Relaxed structures: P42/ncm AuI(001) on I-42d CuInSe2(110)

8 cells of AuI(001) on 3 of CuInSe2(110), with [1-10] along [001]; the film is strained by +1.5% and −4.0% in the plane and +1.6% along its normal. The learned potential PET-MAD placed the film on the substrate, for up to three pairs of terminations. DFT then relaxed up to 6 Å on each side of the interface, with the rest of the substrate held and the rest of the film rigid, and the same atoms of each slab alone.

The interface (48 Au, 33 Cu, 48 I, 33 In and 66 Se atoms), relaxed in r2SCAN+rVV10:
228
Lattice="-9.4933 6.689 0 -2.323 -13.3781 0 0 0 56" pbc="T T F"
Se -9.264 -5.762 6.66
Se -2.161 -5.762 6.66
Se -4.551 0.927 6.66
Se -4.711 -9.3 6.827
Se -7.101 -2.611 6.827
Se -9.491 4.078 6.827
In -11.335 -6.863 7.531
In -4.231 -6.863 7.531
Cu -9.149 -3.615 7.548
Cu -2.046 -3.615 7.548
In -6.622 -0.174 7.531
Cu -4.436 3.074 7.548
Cu -8.508 -6.563 8.769
Cu -1.404 -6.563 8.769
Cu -3.794 0.126 8.769
Se -8.233 -9.035 8.872
Se -10.623 -2.346 8.872
Se -3.52 -2.346 8.872
In -3.51 -10.113 8.974
In -5.9 -3.424 8.974
In -8.29 3.265 8.974
Se -6.084 -6 9.104
Se -8.474 0.689 9.104
Se -1.371 0.689 9.104
Se -9.532 -5.927 10.873
Se -2.429 -5.927 10.873
Se -4.819 0.762 10.873
In -7.067 -10.001 10.996
Cu -4.722 -6.695 10.979
In -9.457 -3.312 10.996
In -2.354 -3.312 10.996
Cu -7.112 -0.006 10.979
Cu -0.009 -0.006 10.979
Se -4.625 -9.105 11.13
Se -7.015 -2.416 11.13
Se -9.405 4.273 11.13
Se -3.438 -12.441 12.921
Se -5.829 -5.752 12.921
Se -8.219 0.937 12.921
Cu -3.518 -10.033 13.044
In -8.265 -6.689 13.044
In -1.162 -6.689 13.044
Cu -5.908 -3.344 13.044
In -3.552 0 13.044
Cu -8.298 3.345 13.044
Se -10.718 -2.609 13.168
Se -3.614 -2.609 13.168
Se -6.004 4.08 13.168
Se -4.776 -9.298 14.966
Se -7.166 -2.609 14.966
Se -9.556 4.08 14.966
In -4.713 -6.689 15.09
Cu -9.46 -3.344 15.09
Cu -2.357 -3.344 15.09
In -7.103 0 15.09
In 0 0 15.09
Cu -4.747 3.345 15.09
Se -9.38 -5.752 15.213
Se -2.277 -5.752 15.213
Se -4.667 0.937 15.213
Se -8.185 -9.096 17.012
Se -10.575 -2.407 17.012
Se -3.472 -2.407 17.012
In -3.518 -10.033 17.136
Cu -8.265 -6.689 17.136
Cu -1.162 -6.689 17.136
In -5.908 -3.344 17.136
Cu -3.552 0 17.136
In -8.298 3.345 17.136
Se -5.971 -5.954 17.259
Se -8.361 0.735 17.259
Se -1.258 0.735 17.259
Se -9.523 -5.954 19.058
Se -2.419 -5.954 19.058
Se -4.809 0.735 19.058
Cu -4.713 -6.689 19.181
In -9.46 -3.344 19.181
In -2.357 -3.344 19.181
Cu -7.103 0 19.181
Cu 0 0 19.181
In -4.747 3.345 19.181
Se -4.634 -9.096 19.305
Se -7.024 -2.407 19.305
Se -9.414 4.282 19.305
Se -3.438 -12.441 21.103
Se -5.829 -5.752 21.103
Se -8.219 0.937 21.103
Cu -3.518 -10.033 21.227
In -8.265 -6.689 21.227
In -1.162 -6.689 21.227
Cu -5.908 -3.344 21.227
In -3.552 0 21.227
Cu -8.298 3.345 21.227
Se -10.718 -2.609 21.351
Se -3.614 -2.609 21.351
Se -6.004 4.08 21.351
Se -4.77 -9.311 23.143
Se -7.169 -2.612 23.128
Se -9.547 4.074 23.142
Cu -7.077 -10.016 23.295
In -4.735 -6.705 23.27
Cu -9.47 -3.335 23.296
Cu -2.359 -3.326 23.294
In -7.125 -0.007 23.273
In -0.031 -0.01 23.275
Se -9.412 -5.754 23.399
Se -2.304 -5.745 23.391
Se -4.688 0.943 23.401
Se -8.173 -9.002 25.192
Se -10.579 -2.299 25.172
Se -3.475 -2.286 25.162
In -3.464 -10.015 25.307
In -5.851 -3.327 25.279
In -8.245 3.377 25.309
Se -6.076 -5.932 25.378
Se -8.437 0.77 25.398
Se -1.313 0.751 25.423
Cu -8.468 -6.543 25.491
Cu -1.32 -6.532 25.466
Cu -3.719 0.171 25.493
Cu -4.465 -6.934 26.746
Cu -6.776 -0.18 26.744
Cu -11.469 -6.915 26.779
In -9.182 -3.73 26.805
In -2.093 -3.693 26.828
In -4.451 2.939 26.825
Se -7.032 -2.441 27.406
Se -4.615 -9.174 27.477
Se -2.449 -6.073 27.494
Se -9.402 4.208 27.477
Se -9.459 -6.089 27.591
Se -4.759 0.575 27.584
I -5.748 -7.316 30.608
I -10.533 -4 30.62
I -2.216 -2.295 30.582
I -6.983 1.027 30.627
I -2.814 1.854 30.698
I -7.559 5.195 30.706
I -1.574 -6.514 30.811
I -6.343 -3.177 30.786
Au -2.184 -9.829 32.841
Au -4.581 -8.166 32.827
Au -6.942 -6.509 32.824
Au -9.323 -4.815 32.83
Au -1.055 -3.155 32.809
Au -3.407 -1.497 32.81
Au -5.789 0.191 32.832
Au -8.158 1.852 32.841
Au -1.628 1.027 32.895
Au -4.006 2.695 32.89
Au -6.381 4.354 32.9
Au -8.761 6.035 32.892
Au -2.792 -5.677 32.984
Au -5.16 -4.012 32.976
Au -7.532 -2.334 32.978
Au -9.898 -0.662 33.004
I -3.4 -9.011 35.031
I -8.142 -5.685 35.02
I -4.576 -0.651 35.015
I -9.36 2.717 35.02
I -0.45 0.182 35.091
I -5.195 3.515 35.094
I -3.986 -4.844 35.177
I -8.704 -1.508 35.188
I -5.753 -7.345 37.868
I -1.613 -6.509 37.868
I -10.5 -4.001 37.868
I -6.359 -3.165 37.868
I -2.219 -2.329 37.868
I -6.965 1.016 37.868
I -2.824 1.852 37.868
I -7.571 5.196 37.868
Au -4.258 -10.266 40.004
Au -6.635 -8.599 40.013
Au -2.495 -7.763 40.013
Au -9.005 -6.921 40.004
Au -4.864 -6.085 40.004
Au -11.382 -5.255 40.013
Au -7.241 -4.418 40.013
Au -3.1 -3.582 40.013
Au -9.611 -2.741 40.004
Au -5.47 -1.905 40.004
Au -1.329 -1.068 40.004
Au -7.847 -0.238 40.013
Au -3.706 0.598 40.013
Au -10.216 1.44 40.004
Au -6.076 2.276 40.004
Au -8.453 3.943 40.013
I -3.383 -9.015 42.153
I -8.13 -5.671 42.153
I -3.989 -4.835 42.153
I -8.736 -1.49 42.153
I -4.595 -0.654 42.153
I -0.455 0.182 42.153
I -9.342 2.691 42.153
I -5.201 3.527 42.153
I -5.747 -7.348 44.926
I -1.607 -6.511 44.926
I -10.494 -4.003 44.926
I -6.353 -3.167 44.926
I -2.212 -2.331 44.926
I -6.959 1.014 44.926
I -2.818 1.85 44.926
I -7.565 5.194 44.926
Au -2.191 -9.857 47.137
Au -4.558 -8.18 47.136
Au -6.938 -6.512 47.137
Au -2.797 -5.676 47.137
Au -9.305 -4.836 47.136
Au -5.164 -3.999 47.136
Au -1.023 -3.163 47.136
Au -7.544 -2.331 47.137
Au -3.403 -1.495 47.137
Au -9.911 -0.655 47.136
Au -5.77 0.181 47.136
Au -1.629 1.017 47.136
Au -8.15 1.849 47.137
Au -4.009 2.685 47.137
Au -6.376 4.362 47.136
Au -8.756 6.03 47.137
I -3.374 -9.016 49.349
I -8.12 -5.672 49.349
I -3.98 -4.835 49.349
I -8.726 -1.491 49.349
I -4.586 -0.655 49.349
I -0.445 0.181 49.349
I -9.332 2.69 49.349
I -5.192 3.526 49.349

The strained slab of P42/ncm AuI(001) alone (48 Au and 48 I atoms), relaxed in r2SCAN+rVV10:
96
Lattice="-9.4933 6.689 0 -2.323 -13.3781 0 0 0 32" pbc="T T F"
I -5.76 -7.354 6.678
I -1.619 -6.518 6.678
I -10.506 -4.01 6.678
I -6.366 -3.173 6.678
I -2.225 -2.337 6.678
I -6.971 1.007 6.678
I -2.831 1.843 6.678
I -7.577 5.188 6.678
Au -2.199 -9.864 8.878
Au -4.574 -8.19 8.878
Au -6.946 -6.519 8.878
Au -2.805 -5.683 8.878
Au -9.321 -4.846 8.878
Au -5.18 -4.01 8.878
Au -1.039 -3.174 8.878
Au -7.552 -2.338 8.878
Au -3.411 -1.502 8.878
Au -9.927 -0.665 8.878
Au -5.786 0.171 8.878
Au -1.645 1.007 8.878
Au -8.158 1.842 8.878
Au -4.017 2.678 8.878
Au -6.392 4.352 8.878
Au -8.764 6.023 8.878
I -3.387 -9.027 11.072
I -8.134 -5.683 11.072
I -3.993 -4.846 11.072
I -8.74 -1.502 11.072
I -4.599 -0.666 11.072
I -0.458 0.17 11.072
I -9.345 2.679 11.072
I -5.205 3.515 11.072
I -5.761 -7.343 13.846
I -1.62 -6.507 13.846
I -10.508 -3.998 13.846
I -6.367 -3.162 13.846
I -2.226 -2.326 13.846
I -6.973 1.018 13.846
I -2.832 1.855 13.846
I -7.579 5.199 13.846
Au -4.266 -10.263 15.982
Au -6.643 -8.596 15.991
Au -2.502 -7.76 15.991
Au -9.012 -6.919 15.982
Au -4.872 -6.083 15.982
Au -11.389 -5.252 15.991
Au -7.249 -4.416 15.991
Au -3.108 -3.58 15.991
Au -9.618 -2.738 15.982
Au -5.477 -1.902 15.982
Au -1.337 -1.066 15.982
Au -7.855 -0.235 15.991
Au -3.714 0.601 15.991
Au -10.224 1.443 15.982
Au -6.083 2.279 15.982
Au -8.461 3.945 15.991
I -3.391 -9.013 18.131
I -8.138 -5.668 18.131
I -3.997 -4.832 18.131
I -8.743 -1.487 18.131
I -4.603 -0.651 18.131
I -0.462 0.185 18.131
I -9.349 2.693 18.131
I -5.209 3.529 18.131
I -5.755 -7.345 20.904
I -1.614 -6.509 20.904
I -10.502 -4 20.904
I -6.361 -3.164 20.904
I -2.22 -2.328 20.904
I -6.967 1.016 20.904
I -2.826 1.852 20.904
I -7.572 5.197 20.904
Au -2.199 -9.854 23.115
Au -4.566 -8.178 23.114
Au -6.945 -6.509 23.115
Au -2.805 -5.673 23.115
Au -9.312 -4.833 23.114
Au -5.172 -3.997 23.114
Au -1.031 -3.161 23.114
Au -7.551 -2.329 23.115
Au -3.411 -1.493 23.115
Au -9.918 -0.652 23.114
Au -5.778 0.184 23.114
Au -1.637 1.02 23.114
Au -8.157 1.852 23.115
Au -4.016 2.688 23.115
Au -6.383 4.364 23.114
Au -8.763 6.033 23.115
I -3.381 -9.013 25.327
I -8.128 -5.669 25.327
I -3.987 -4.833 25.327
I -8.734 -1.488 25.327
I -4.593 -0.652 25.327
I -0.453 0.184 25.327
I -9.34 2.692 25.327
I -5.199 3.529 25.327
